Relaxed point defects in YTa7O19 (P-6c2)

Each is one defect in a periodic cell, named by the atoms that it adds and removes. Nearby atoms may have rearranged, and its site needn't be the most stable one. Unless it was free, the lattice is the bulk crystal's, which may come from another functional.

One interstitial P atom (O114PTa42Y6, atomic moments summing to 0.6 μB), loosely relaxed in r2SCAN:
163
Lattice="9.3167 5.379 0 0 10.758 0 0 0 19.904" pbc="T T T"
Y 3.1 5.383 0.035
Y 9.311 16.126 0.007
P 4.258 12.71 0.477
O 1.634 3.842 1.113
O 5.14 4.865 1.128
O 2.514 7.37 1.101
O 8.738 7.398 1.113
O 4.737 9.188 1.101
O 2.057 10.22 1.123
O 8.259 10.214 1.103
O 7.826 14.657 1.107
O 5.798 12.851 1.235
O 3.091 5.342 2.605
O 6.187 10.743 2.597
O 9.309 16.128 2.634
O 1.654 1.773 3.03
O 0.752 5.795 3.047
O 6.932 5.848 3.046
O 0.734 8.434 3.02
O 6.96 8.509 3.035
O 3.914 3.113 3.105
Ta 1.985 3.7 3.111
Ta 5.07 5.201 3.13
Ta 2.225 7.132 3.105
Ta 8.39 7.147 3.088
O 4.633 7.151 3.071
Ta 5.046 9.107 3.105
Ta 1.988 10.604 3.107
Ta 8.186 10.56 3.094
O 7.743 12.51 3.089
Ta 8.194 14.448 3.064
O 3.903 11.14 3.198
O 0 3.535 3.307
O 3.069 8.93 3.298
Ta 5.385 12.503 3.251
O 6.221 14.327 3.367
O 2.069 4.043 4.979
O 4.743 5.134 5.003
O 2.455 6.916 4.98
O 8.677 6.927 4.963
O 5.181 9.397 4.986
O 1.634 10.488 4.978
O 7.867 10.493 4.978
O 8.283 14.803 4.963
O 5.627 12.261 5.065
O 3.102 8.946 6.645
O 9.31 8.964 6.644
O 6.184 3.572 6.655
Ta 8.464 7.17 6.844
Ta 8.178 14.49 6.83
O 1.53 1.779 6.887
O 3.832 3.074 6.94
Ta 1.972 3.73 6.862
Ta 5.102 5.256 6.877
O 0.757 5.83 6.909
O 6.988 5.827 6.891
Ta 2.216 7.165 6.864
O 4.689 7.173 6.927
O 0.757 8.497 6.906
O 6.982 8.497 6.912
Ta 5.092 9.109 6.868
Ta 1.972 10.594 6.853
Ta 8.181 10.615 6.86
O 3.862 11.196 6.919
O 7.777 12.548 6.922
Ta 5.31 12.552 6.944
O 3.099 5.372 7.344
O 6.2 10.75 7.384
O 9.303 16.123 7.352
O 1.635 3.843 8.843
O 5.154 4.869 8.844
O 2.506 7.405 8.842
O 8.726 7.406 8.836
O 2.043 10.246 8.838
O 8.265 10.248 8.844
O 7.833 14.612 8.835
O 4.736 9.223 8.854
O 5.605 12.779 8.881
Y 9.313 5.379 9.928
Ta 9.312 8.961 9.943
Ta 6.226 3.6 9.969
Y 3.094 5.379 9.955
Ta 3.095 8.964 9.951
Y 6.207 10.746 9.966
O 0.581 2.026 11.043
O 4.564 3.864 11.044
O 1.041 4.873 11.04
O 7.267 4.888 11.044
O 3.684 7.414 11.043
O 1.451 9.237 11.047
O 7.662 9.225 11.041
O 4.147 10.257 11.045
O 6.8 12.801 11.056
O 3.094 5.388 12.53
O 9.311 5.385 12.548
O 6.203 10.766 12.532
Ta 0.867 1.794 13.03
O 2.325 3.137 12.98
Ta 4.215 3.733 13.026
Ta 1.109 5.236 13.036
Ta 7.326 5.241 13.04
O 5.442 5.859 12.973
O 1.528 7.178 12.976
Ta 3.961 7.175 13.036
O 7.737 7.179 12.981
O 5.428 8.519 12.98
Ta 1.103 9.104 13.034
Ta 7.319 9.107 13.022
Ta 4.219 10.614 13.034
O 2.344 11.242 12.977
O 8.541 11.231 12.975
O 4.645 12.558 12.988
O 8.534 13.886 12.99
Ta 7.066 12.552 13.052
O 6.206 3.6 13.242
O 3.094 8.977 13.233
O 9.309 8.967 13.229
O 0.651 1.569 14.915
O 4.123 4.085 14.887
O 1.393 5.172 14.911
O 7.688 5.162 14.902
O 3.72 6.971 14.902
O 1.021 9.437 14.914
O 7.255 9.458 14.899
O 4.544 10.533 14.914
O 6.822 12.331 14.928
O 0.047 3.624 16.593
O 6.169 3.65 16.559
O 3.087 8.931 16.575
Ta 0.847 1.797 16.795
Ta 4.169 3.724 16.763
Ta 1.085 5.317 16.795
Ta 7.361 5.255 16.778
O 5.565 6.019 16.753
Ta 4.063 7.19 16.776
O 7.845 7.218 16.82
O 5.458 8.605 16.813
Ta 1.102 9.135 16.796
Ta 7.38 9.183 16.773
Ta 4.223 10.574 16.793
O 8.46 11.195 16.844
Ta 7.001 12.603 16.82
O 2.366 3.045 16.889
O 1.347 7.216 16.877
O 2.334 11.187 16.854
O 4.689 12.548 16.87
O 8.474 13.956 16.851
O 3.076 5.438 17.076
O 0.007 0.017 17.317
O 6.2 10.781 17.359
O 4.61 4.245 18.595
O 0.612 2.024 18.81
O 1.083 4.872 18.777
O 7.257 4.945 18.783
O 3.664 7.366 18.751
O 1.448 9.224 18.805
O 7.692 9.197 18.789
O 4.146 10.125 18.753
O 6.781 12.838 18.815
Ta 6.158 3.674 19.826
Y 6.23 10.614 19.847
Ta 0.026 3.567 19.892
Ta 3.078 8.922 19.893

One interstitial P atom (O114PTa42Y6, charge +2, atomic moments summing to 0.6 μB), loosely relaxed in r2SCAN:
163
Lattice="9.3167 5.379 0 0 10.758 0 0 0 19.904" pbc="T T T"
P 2.364 2.234 -0.001
Ta 3.103 8.958 0.003
Y 6.086 10.83 0.004
Y 9.297 16.028 0.074
O 1.834 3.5 0.941
O 8.693 7.436 1.01
O 5.166 4.883 1.089
O 2.529 7.397 1.093
O 4.725 9.247 1.11
O 8.273 10.383 1.071
O 5.586 12.806 1.099
O 7.867 14.577 1.112
O 2.033 10.168 1.152
O 3.081 5.348 2.529
O 0.002 10.754 2.575
O 6.205 10.757 2.586
O 0.79 5.764 3.041
O 6.958 5.871 3.007
O 4.641 7.168 3.033
O 0.733 8.413 3.04
O 6.987 8.534 3.031
O 3.888 11.217 3.043
O 1.583 1.809 3.085
O 3.883 3.135 3.069
O 0.011 3.576 3.108
Ta 5.085 5.233 3.084
Ta 2.243 7.16 3.087
Ta 8.433 7.159 3.069
Ta 5.069 9.115 3.105
Ta 2.012 10.653 3.115
O 7.751 12.527 3.081
Ta 5.366 12.565 3.115
Ta 8.22 14.461 3.11
Ta 1.993 3.769 3.184
Ta 8.166 10.594 3.156
O 6.226 3.594 3.285
O 3.086 8.96 3.326
O 8.675 7 4.935
O 2.058 4.031 4.995
O 4.769 5.141 4.962
O 2.471 6.898 4.962
O 5.195 9.44 4.972
O 1.643 10.515 4.973
O 7.911 10.484 4.992
O 5.592 12.304 4.979
O 8.286 14.838 4.966
O 3.116 8.952 6.619
O 6.214 14.337 6.638
O 0.018 3.588 6.659
Ta 5.11 5.243 6.847
Ta 2.257 7.165 6.846
Ta 8.459 7.176 6.847
O 1.571 1.78 6.909
O 3.868 3.091 6.912
Ta 2.002 3.703 6.92
O 0.777 5.846 6.93
O 6.992 5.842 6.878
O 4.681 7.173 6.894
O 0.78 8.504 6.896
O 6.989 8.496 6.918
Ta 5.103 9.114 6.861
Ta 1.993 10.591 6.854
Ta 8.224 10.624 6.903
O 3.885 11.197 6.901
Ta 5.35 12.542 6.865
O 7.791 12.549 6.891
Ta 8.205 14.49 6.851
O 0.001 0 7.334
O 3.118 5.368 7.333
O 6.225 10.756 7.362
O 5.168 4.874 8.835
O 2.538 7.406 8.838
O 8.744 7.417 8.834
O 4.737 9.237 8.84
O 2.048 10.234 8.839
O 5.635 12.791 8.845
O 7.855 14.617 8.833
O 1.661 3.845 8.863
O 8.283 10.268 8.862
Ta 0.001 3.584 9.949
Ta 6.221 3.594 9.95
Y 0.002 10.734 9.935
Y 3.128 5.391 9.963
Ta 3.102 8.958 9.95
Y 6.189 10.771 9.951
O 0.606 2.018 11.038
O 7.671 9.209 11.039
O 4.585 3.869 11.06
O 1.054 4.857 11.064
O 7.282 4.857 11.065
O 3.692 7.408 11.068
O 1.47 9.229 11.069
O 4.162 10.244 11.058
O 6.794 12.796 11.062
O 6.22 10.75 12.542
O 3.107 5.38 12.561
O 0.016 10.754 12.572
Ta 0.897 1.796 12.981
O 2.347 3.131 12.989
Ta 4.246 3.734 13.041
Ta 1.123 5.226 13.047
O 5.452 5.836 13.005
O 1.542 7.164 13.023
Ta 3.98 7.166 13.045
O 7.751 7.163 12.972
O 5.451 8.497 13.008
Ta 7.335 9.083 12.998
Ta 4.238 10.613 13.038
O 2.36 11.24 12.996
O 8.562 11.22 12.978
Ta 7.088 12.542 13.04
O 4.661 12.554 12.998
O 8.552 13.882 13.013
Ta 7.348 5.219 13.058
Ta 1.125 9.096 13.059
O 0.007 3.574 13.237
O 3.116 8.968 13.264
O 6.227 14.342 13.282
O 0.643 1.594 14.91
O 4.14 4.086 14.92
O 7.689 5.169 14.94
O 3.709 6.929 14.931
O 1.042 9.438 14.947
O 7.301 9.417 14.911
O 4.565 10.526 14.924
O 6.85 12.292 14.927
O 1.374 5.119 14.963
O 6.229 3.605 16.566
O 3.094 8.973 16.623
Ta 0.875 1.77 16.718
Ta 7.319 9.139 16.746
O 2.329 3.159 16.815
O 0.003 3.56 16.82
Ta 4.236 3.729 16.782
Ta 1.132 5.214 16.83
Ta 7.334 5.256 16.813
Ta 3.977 7.181 16.788
O 5.435 8.532 16.816
Ta 1.097 9.083 16.82
Ta 4.229 10.606 16.788
O 2.373 11.273 16.835
Ta 7.063 12.554 16.798
O 5.461 5.875 16.852
O 1.532 7.158 16.891
O 7.769 7.191 16.86
O 8.53 11.179 16.868
O 4.674 12.563 16.855
O 8.549 13.875 16.875
O 0.022 0.041 17.345
O 3.109 5.387 17.343
O 6.206 10.76 17.318
O 4.648 3.917 18.751
O 7.295 4.867 18.8
O 3.734 7.426 18.793
O 1.456 9.235 18.807
O 7.551 9.156 18.836
O 4.126 10.286 18.804
O 6.784 12.797 18.794
O 1.009 4.89 18.899
O 0.997 2.036 18.968
Y 3.196 5.458 19.831
Ta 9.08 9.098 19.898
Ta 6.225 14.351 19.897

One interstitial P atom (O114PTa42Y6, charge +4, atomic moments summing to 0.8 μB), loosely relaxed in r2SCAN:
163
Lattice="9.3167 5.379 0 0 10.758 0 0 0 19.904" pbc="T T T"
Ta 3.117 8.957 0.003
O 8.264 10.353 1.024
O 1.597 3.914 1.149
O 5.17 4.864 1.109
O 2.505 7.422 1.136
O 8.746 7.49 1.119
O 4.757 9.273 1.117
O 2.092 10.274 1.121
O 5.56 12.748 1.067
O 7.877 14.414 1.075
O 0.03 0.033 2.498
O 3.112 5.458 2.695
O 6.179 10.766 2.683
Ta 8.152 10.444 2.896
Ta 5.243 12.588 2.93
Ta 8.119 14.664 2.893
O 3.807 3.113 3.043
O 0.681 5.831 2.963
O 4.94 7.188 3.031
O 0.66 8.556 3.038
O 7.094 8.605 3.036
O 1.477 1.82 3.084
Ta 1.972 3.791 3.113
Ta 5.087 5.284 3.086
O 7.108 5.738 3.082
Ta 2.053 7.201 3.089
Ta 8.556 7.188 3.104
Ta 5.087 9.096 3.094
Ta 1.995 10.607 3.102
O 6.177 3.589 3.188
O 3.826 11.269 3.162
O 3.109 8.927 3.286
O 7.687 12.522 3.29
O 9.315 8.999 3.502
O 2.127 4.146 4.976
O 4.864 5.127 4.976
O 8.677 6.822 4.976
O 2.323 6.999 4.976
O 5.213 9.433 4.976
O 1.595 10.47 4.976
O 8.03 11.006 4.976
O 5.922 12.44 4.976
P 7.525 12.523 4.976
O 8.091 14.024 4.976
O 9.315 8.999 6.448
O 3.109 8.929 6.666
O 7.686 12.522 6.662
O 6.177 3.589 6.763
Ta 1.972 3.792 6.838
Ta 8.556 7.188 6.847
Ta 1.996 10.61 6.85
O 3.826 11.27 6.788
O 1.477 1.821 6.867
O 3.808 3.114 6.909
Ta 5.087 5.284 6.866
O 7.108 5.738 6.868
Ta 2.053 7.201 6.862
O 4.94 7.189 6.919
O 0.659 8.554 6.914
O 7.094 8.605 6.916
Ta 5.087 9.097 6.857
O 0.683 5.829 6.988
Ta 5.243 12.589 7.022
Ta 8.152 10.444 7.056
Ta 8.12 14.665 7.059
O 3.112 5.459 7.258
O 6.179 10.767 7.269
O 0.031 0.033 7.452
O 1.597 3.914 8.803
O 5.172 4.866 8.842
O 2.505 7.423 8.815
O 8.746 7.49 8.832
O 4.756 9.274 8.833
O 2.092 10.277 8.83
O 8.265 10.355 8.928
O 5.561 12.749 8.883
O 7.878 14.415 8.877
Ta 3.116 8.958 9.948
Ta 0.04 3.564 10.027
Y 3.082 5.422 9.96
Y 0.088 10.783 10.027
Ta 6.142 3.614 10.067
Y 6.174 10.729 10.104
O 0.661 2.023 11.042
O 7.261 4.888 10.994
O 3.69 7.407 11.048
O 1.484 9.239 11.045
O 4.505 3.835 11.05
O 1.091 4.876 11.066
O 7.688 9.206 11.056
O 4.149 10.233 11.077
O 6.763 12.787 11.06
O 0 0 12.497
O 6.217 10.754 12.537
O 3.114 5.378 12.575
O 2.335 3.089 13.029
O 5.488 5.869 12.967
O 1.517 7.187 12.992
O 7.801 7.163 13
O 5.462 8.5 12.998
O 2.318 11.189 13.023
O 8.554 11.244 12.995
O 4.631 12.536 13.008
O 8.524 13.923 12.994
Ta 0.851 1.783 13.071
Ta 4.188 3.698 13.07
Ta 7.344 5.215 13.053
Ta 1.122 5.263 13.06
Ta 4.005 7.16 13.052
Ta 1.133 9.115 13.052
Ta 7.338 9.093 13.058
Ta 4.218 10.6 13.066
Ta 7.085 12.554 13.057
O 0.016 3.597 13.229
O 6.192 3.591 13.195
O 3.116 8.948 13.27
O 0.596 1.531 14.928
O 4.166 4.068 14.927
O 1.454 5.144 14.927
O 7.628 5.145 14.928
O 3.765 6.921 14.927
O 1.012 9.435 14.927
O 7.274 9.44 14.927
O 4.59 10.502 14.927
O 6.821 12.343 14.927
O 0.017 3.597 16.625
O 3.117 8.948 16.585
O 6.192 3.591 16.659
Ta 0.851 1.783 16.784
O 2.336 3.089 16.826
Ta 4.189 3.698 16.784
Ta 7.344 5.215 16.803
Ta 1.122 5.263 16.795
Ta 4.006 7.161 16.802
Ta 1.133 9.115 16.802
Ta 7.338 9.094 16.796
Ta 4.218 10.6 16.789
O 2.318 11.189 16.831
O 4.631 12.536 16.848
Ta 7.086 12.554 16.798
O 5.489 5.87 16.888
O 1.517 7.187 16.864
O 7.801 7.164 16.856
O 5.462 8.501 16.857
O 8.554 11.244 16.859
O 8.525 13.924 16.862
O 3.115 5.378 17.28
O 6.218 10.754 17.318
O 0.001 0.001 17.358
O 0.663 2.023 18.814
O 4.506 3.836 18.804
O 1.091 4.877 18.789
O 3.692 7.407 18.807
O 1.486 9.241 18.809
O 7.689 9.208 18.798
O 4.149 10.234 18.778
O 6.763 12.787 18.795
O 7.261 4.889 18.862
Ta 0.041 3.564 19.828
Ta 6.143 3.614 19.788
Y 6.176 10.729 19.751
Y 0.088 10.783 19.828
Y 3.082 5.423 19.894

One interstitial Co atom (CoO114Ta42Y6, charge +3, atomic moments summing to 1.9 μB), loosely relaxed in r2SCAN:
163
Lattice="9.3167 5.379 0 0 10.758 0 0 0 19.904" pbc="T T T"
Ta 3.091 8.95 0.005
O 1.683 3.809 1.059
O 5.158 4.896 1.104
O 2.527 7.384 1.117
O 4.733 9.198 1.124
O 2.05 10.247 1.138
O 8.294 10.197 1.122
O 5.525 12.803 1.063
O 7.854 14.608 1.116
O 8.787 7.396 1.154
O 6.214 10.701 2.54
O 3.112 5.389 2.641
O 0.046 10.708 2.699
Ta 5.504 12.517 2.949
O 1.638 1.846 3.002
Ta 1.894 3.818 2.96
Ta 5.123 5.257 3.015
O 0.789 5.689 3.049
O 6.969 5.878 3.047
O 0.646 8.257 3.032
O 3.959 11.233 3.031
O 3.909 3.175 3.094
Ta 8.45 7.131 3.11
Ta 2.219 7.16 3.099
O 4.697 7.173 3.125
O 7.01 8.539 3.08
Ta 5.059 9.099 3.105
Ta 8.163 10.505 3.1
Ta 2.077 10.727 3.091
O 7.645 12.478 3.071
Ta 8.233 14.449 3.092
O 6.24 14.347 3.217
O 3.055 8.963 3.293
O 0.01 3.535 3.433
Co 3.944 3.174 4.983
O 2.252 3.859 4.979
O 4.781 4.95 4.978
O 2.456 6.903 4.979
O 8.717 6.864 4.978
O 5.148 9.496 4.979
O 7.806 10.537 4.978
O 1.762 10.584 4.979
O 5.257 12.62 4.977
O 8.246 14.757 4.977
O 0.009 3.54 6.521
O 3.059 8.962 6.665
O 6.236 14.347 6.738
Ta 8.457 7.132 6.846
O 4.707 7.173 6.832
O 3.906 3.172 6.867
Ta 5.127 5.259 6.942
O 0.787 5.692 6.911
O 6.978 5.871 6.907
Ta 2.214 7.163 6.86
O 0.645 8.264 6.924
O 7.013 8.537 6.88
Ta 5.064 9.095 6.853
Ta 8.162 10.509 6.858
Ta 2.077 10.726 6.867
O 3.954 11.24 6.927
O 7.646 12.481 6.885
Ta 8.229 14.455 6.864
O 1.626 1.847 6.954
Ta 1.891 3.819 6.999
Ta 5.502 12.517 7.007
O 3.113 5.391 7.312
O 0.048 10.709 7.262
O 6.213 10.702 7.415
O 2.53 7.384 8.839
O 8.787 7.399 8.804
O 4.734 9.2 8.832
O 2.052 10.248 8.821
O 8.294 10.2 8.835
O 7.852 14.608 8.841
O 1.683 3.812 8.899
O 5.16 4.897 8.852
O 5.526 12.803 8.893
Ta 6.247 3.608 10.023
Ta 9.284 8.935 10.011
Ta 3.092 8.951 9.953
Y 0.027 10.74 9.974
Y 6.188 10.702 10.018
Y 3.104 5.403 10.059
O 7.645 9.183 11.048
O 4.151 10.227 11.05
O 6.818 12.79 11.03
O 0.567 1.999 11.066
O 4.59 3.872 11.061
O 1.029 4.858 11.055
O 7.274 4.895 11.059
O 3.683 7.415 11.068
O 1.459 9.228 11.054
O 3.1 5.374 12.534
O 6.207 10.75 12.511
O 0 10.745 12.571
O 2.338 3.129 12.996
O 5.436 5.845 13.006
O 1.525 7.148 12.997
O 7.719 7.174 13.015
O 5.423 8.522 13.016
O 2.37 11.248 12.992
O 8.527 11.181 13
O 4.679 12.548 12.992
O 8.541 13.844 12.989
Ta 0.89 1.771 13.061
Ta 4.228 3.722 13.059
Ta 1.112 5.211 13.059
Ta 7.327 5.251 13.07
Ta 3.966 7.173 13.063
Ta 1.094 9.07 13.056
Ta 7.326 9.108 13.067
Ta 4.226 10.594 13.055
Ta 7.06 12.538 13.056
O 6.221 3.592 13.242
O 9.315 8.942 13.247
O 3.088 8.963 13.259
O 0.626 1.541 14.931
O 4.147 4.053 14.931
O 1.441 5.124 14.931
O 7.668 5.128 14.931
O 3.704 6.92 14.931
O 1.023 9.412 14.93
O 7.234 9.447 14.931
O 4.554 10.531 14.931
O 6.84 12.309 14.931
O 6.22 3.592 16.619
O 9.315 8.943 16.614
O 3.089 8.963 16.601
Ta 0.888 1.772 16.799
Ta 4.228 3.721 16.802
Ta 1.112 5.213 16.802
Ta 7.328 5.25 16.791
Ta 3.967 7.172 16.799
O 7.722 7.174 16.847
O 5.424 8.522 16.847
Ta 1.096 9.073 16.805
Ta 7.327 9.108 16.794
Ta 4.226 10.594 16.807
Ta 7.062 12.539 16.806
O 2.338 3.128 16.865
O 5.438 5.846 16.854
O 1.526 7.15 16.865
O 2.367 11.246 16.869
O 8.528 11.184 16.861
O 4.677 12.548 16.87
O 8.542 13.847 16.873
O 3.1 5.374 17.327
O 0 10.746 17.291
O 6.208 10.751 17.35
O 0.568 1.999 18.795
O 4.591 3.873 18.799
O 1.03 4.858 18.807
O 7.274 4.896 18.802
O 3.685 7.415 18.793
O 1.461 9.23 18.806
O 7.647 9.184 18.812
O 4.152 10.229 18.812
O 6.819 12.791 18.831
Ta 6.247 3.608 19.839
Y 3.104 5.403 19.804
Y 6.189 10.702 19.844
Ta 9.286 8.935 19.851
Y 0.028 10.739 19.884

One interstitial Co atom (CoO114Ta42Y6, charge +1, atomic moments summing to 2 μB), loosely relaxed in r2SCAN:
163
Lattice="9.3167 5.379 0 0 10.758 0 0 0 19.904" pbc="T T T"
Ta 3.096 8.949 0.005
O 1.643 3.835 1.081
O 5.174 4.893 1.102
O 2.517 7.393 1.106
O 8.754 7.385 1.13
O 4.732 9.207 1.114
O 2.04 10.245 1.124
O 8.271 10.215 1.107
O 5.621 12.779 1.061
O 7.864 14.617 1.115
O 3.108 5.381 2.592
O 6.202 10.725 2.563
O 0.014 10.728 2.678
O 1.641 1.825 3.032
O 3.911 3.16 2.955
Ta 1.937 3.788 3.042
O 0.787 5.73 3.049
O 6.929 5.904 3.045
O 0.694 8.322 3.03
O 3.924 11.214 3.044
Ta 5.434 12.545 3.033
O 7.703 12.493 3.043
Ta 5.096 5.237 3.062
Ta 2.241 7.149 3.101
Ta 8.413 7.142 3.098
O 4.644 7.174 3.108
O 6.981 8.54 3.065
Ta 5.052 9.119 3.103
Ta 8.167 10.535 3.096
Ta 2.032 10.692 3.089
Ta 8.238 14.428 3.091
O 9.311 8.915 3.339
O 3.059 8.967 3.287
O 6.244 14.352 3.255
Co 3.922 2.97 4.983
O 2.118 4.007 4.977
O 4.753 4.981 4.981
O 2.463 6.915 4.981
O 8.697 6.904 4.971
O 5.149 9.464 4.979
O 1.707 10.535 4.974
O 7.849 10.52 4.979
O 5.518 12.395 4.98
O 8.267 14.773 4.972
O 9.315 8.936 6.606
O 3.08 8.954 6.665
O 6.226 14.344 6.699
Ta 8.458 7.149 6.848
O 1.588 1.813 6.912
Ta 1.943 3.779 6.917
Ta 5.114 5.252 6.898
O 0.777 5.754 6.916
O 6.976 5.863 6.897
Ta 2.219 7.157 6.862
O 4.696 7.171 6.855
O 0.705 8.371 6.915
O 6.997 8.527 6.895
Ta 5.077 9.107 6.857
Ta 8.169 10.557 6.865
Ta 2.026 10.661 6.859
O 3.904 11.22 6.912
Ta 5.413 12.54 6.929
O 7.716 12.509 6.911
Ta 8.213 14.458 6.856
O 3.886 3.13 7.013
O 3.113 5.385 7.337
O 0.02 10.728 7.299
O 6.201 10.728 7.387
O 2.526 7.391 8.844
O 8.755 7.395 8.827
O 4.737 9.21 8.841
O 2.047 10.24 8.832
O 8.269 10.222 8.849
O 7.858 14.617 8.842
O 1.64 3.844 8.87
O 5.174 4.895 8.85
O 5.622 12.776 8.896
Y 3.107 5.379 9.999
Ta 9.304 8.946 9.975
Ta 3.102 8.953 9.952
Y 0.01 10.744 9.966
Y 6.206 10.738 9.986
Ta 6.231 14.344 9.976
O 0.578 2.011 11.063
O 4.585 3.858 11.059
O 1.045 4.857 11.063
O 7.278 4.868 11.065
O 3.687 7.405 11.063
O 1.464 9.226 11.057
O 7.667 9.208 11.06
O 4.157 10.233 11.054
O 6.822 12.795 11.065
O 3.108 5.371 12.544
O 6.213 10.752 12.536
O 0.004 10.748 12.562
O 2.34 3.119 12.996
O 5.449 5.847 13
O 1.536 7.157 12.998
O 7.742 7.168 13.006
O 5.434 8.51 13.008
O 2.357 11.227 12.994
O 8.546 11.201 13.005
O 4.66 12.544 12.994
O 8.549 13.864 13.007
Ta 0.879 1.777 13.052
Ta 4.229 3.716 13.052
Ta 1.12 5.218 13.054
Ta 7.333 5.234 13.056
Ta 3.974 7.164 13.054
Ta 1.112 9.087 13.05
Ta 7.332 9.101 13.057
Ta 4.231 10.596 13.053
Ta 7.077 12.541 13.056
O 0.004 3.572 13.258
O 3.103 8.958 13.257
O 6.218 14.345 13.261
O 0.629 1.542 14.928
O 4.142 4.047 14.93
O 1.454 5.129 14.93
O 7.67 5.136 14.929
O 3.723 6.924 14.93
O 1.041 9.426 14.928
O 7.243 9.436 14.93
O 4.551 10.522 14.931
O 6.829 12.303 14.931
O 0.003 3.575 16.6
O 3.106 8.958 16.601
O 6.215 14.342 16.598
Ta 0.873 1.779 16.801
Ta 4.225 3.714 16.806
Ta 1.12 5.222 16.804
Ta 7.333 5.229 16.798
Ta 3.975 7.163 16.805
Ta 1.116 9.092 16.803
Ta 7.33 9.099 16.804
Ta 4.228 10.598 16.811
Ta 7.08 12.542 16.806
O 2.337 3.117 16.863
O 5.451 5.847 16.858
O 1.536 7.16 16.861
O 7.747 7.167 16.853
O 5.437 8.507 16.855
O 2.35 11.222 16.864
O 8.549 11.208 16.857
O 4.653 12.544 16.87
O 8.549 13.871 16.851
O 3.108 5.371 17.316
O 0.003 10.748 17.299
O 6.213 10.752 17.323
O 0.577 2.012 18.795
O 4.586 3.859 18.799
O 1.043 4.857 18.796
O 7.277 4.868 18.794
O 3.688 7.408 18.795
O 1.464 9.229 18.801
O 7.669 9.209 18.798
O 4.156 10.235 18.805
O 6.822 12.796 18.795
Y 3.106 5.38 19.864
Ta 9.308 8.945 19.885
Y 0.009 10.743 19.878
Y 6.206 10.737 19.877
Ta 6.229 14.347 19.885
